Relaxed structures: Fm-3m CeO2(110) on F-43m SiGe(110)

1 cell of CeO2(110) on 1 of SiGe(110), with [1-10] along [1-10]; the film is strained by +2.0% and +2.0% in the plane and −1.6% along its normal. The learned potential PET-MAD placed the film on the substrate, for up to three pairs of terminations. DFT then relaxed up to 6 Å on each side of the interface, with the rest of the substrate held and the rest of the film rigid, and the same atoms of each slab alone.

The interface (10 Ce, 12 Ge, 2 H, 20 O and 12 Si atoms), relaxed in r2SCAN+rVV10:
56
Lattice="3.9106 0 0 0 5.5305 0 0 0 56" pbc="T T F"
H 1.962 3.64 7.04
H 0.014 0.519 7.07
Si 0.007 1.399 8.277
Ge 1.963 2.748 8.293
Ge 0.007 0.002 10.213
Si 1.961 4.153 10.212
Si 0.003 1.384 12.165
Ge 1.959 2.767 12.167
Ge 0 0 14.121
Si 1.955 4.148 14.121
Si 0 1.383 16.076
Ge 1.955 2.765 16.076
Ge 0 0 18.032
Si 1.955 4.148 18.032
Si 0 1.383 19.987
Ge 1.955 2.765 19.987
Ge 0 0 21.942
Si 1.955 4.148 21.942
Si 0 1.383 23.898
Ge 1.955 2.765 23.898
Ge 0 5.523 25.84
Si 1.955 4.136 25.892
Si 0 1.372 27.808
Ge 1.956 2.771 27.876
Ge 0.001 0.004 29.729
Si 1.956 4.211 29.858
O 1.957 3.378 31.287
Ce 0.002 2.01 32.055
O 1.957 0.866 32.195
O 0.002 3.499 33.671
O 0.002 0.719 33.948
Ce 1.957 4.984 33.892
O 1.957 3.586 35.707
O 1.957 0.825 35.761
Ce 0.002 2.179 35.787
O 0.002 0.809 37.647
O 0.002 3.578 37.645
Ce 1.957 4.959 37.646
O 1.957 0.813 39.531
Ce 0.002 2.194 39.532
O 1.957 3.575 39.533
O 0.002 0.809 41.419
O 0.002 3.578 41.417
Ce 1.957 4.959 41.418
O 1.957 0.813 43.304
Ce 0.002 2.194 43.304
O 1.957 3.575 43.305
Ce 1.958 4.958 45.124
O 0.001 0.799 45.177
O 0.002 3.579 45.175
O 1.955 0.805 47.06
O 1.959 3.577 47.059
Ce 0.002 2.188 47.19
Ce 1.963 4.95 48.754
O 3.907 0.7 48.882
O 0.006 3.647 48.884

The strained slab of Fm-3m CeO2(110) alone (10 Ce and 20 O atoms), relaxed in r2SCAN+rVV10:
30
Lattice="3.9106 0 0 0 5.5305 0 0 0 30.24" pbc="T T F"
O 1.96 0.912 6.69
O 1.958 3.5 6.688
Ce 0 2.214 6.825
Ce 1.959 4.981 8.42
O 0.003 0.842 8.526
O 0.002 3.599 8.522
O 1.958 0.84 10.414
O 1.958 3.592 10.411
Ce 0.004 2.221 10.454
O 0.003 0.839 12.292
O 0.003 3.608 12.291
Ce 1.958 4.989 12.291
O 1.958 0.843 14.177
Ce 0.003 2.224 14.177
O 1.958 3.604 14.178
O 0.003 0.839 16.064
O 0.003 3.608 16.063
Ce 1.958 4.989 16.063
O 1.958 0.843 17.949
Ce 0.003 2.224 17.949
O 1.958 3.604 17.95
O 0.002 0.829 19.822
O 0.003 3.608 19.82
Ce 1.959 4.988 19.769
O 1.956 0.835 21.706
O 1.96 3.607 21.704
Ce 0.003 2.218 21.836
Ce 1.964 4.98 23.399
O 3.908 0.73 23.527
O 0.007 3.676 23.529
